Relaxed surfaces of W2TiSn (P4/nmm)

Miller indices refer to the conventional cell with roughly a = 3.2 Å, c = 13.8 Å. A slab's termination, or an adsorbate's site, needn't be the most stable one. Unless it was free, the lattice is the bulk crystal's, which may come from another functional.

A (001) slab (2 Sn, 2 Ti and 4 W atoms), relaxed in r2SCAN with the first 4 atoms held:
8
Lattice="3.1715 0 0 0 3.1715 0 0 0 26.5391" pbc="T T F"
W 2.379 2.379 10.922
W 0.793 0.793 12.447
W 2.379 2.379 14.092
W 0.793 0.793 15.617
Sn 2.379 2.379 7.444
Ti 0.793 0.793 9.375
Ti 2.379 2.379 17.164
Sn 0.793 0.793 19.095
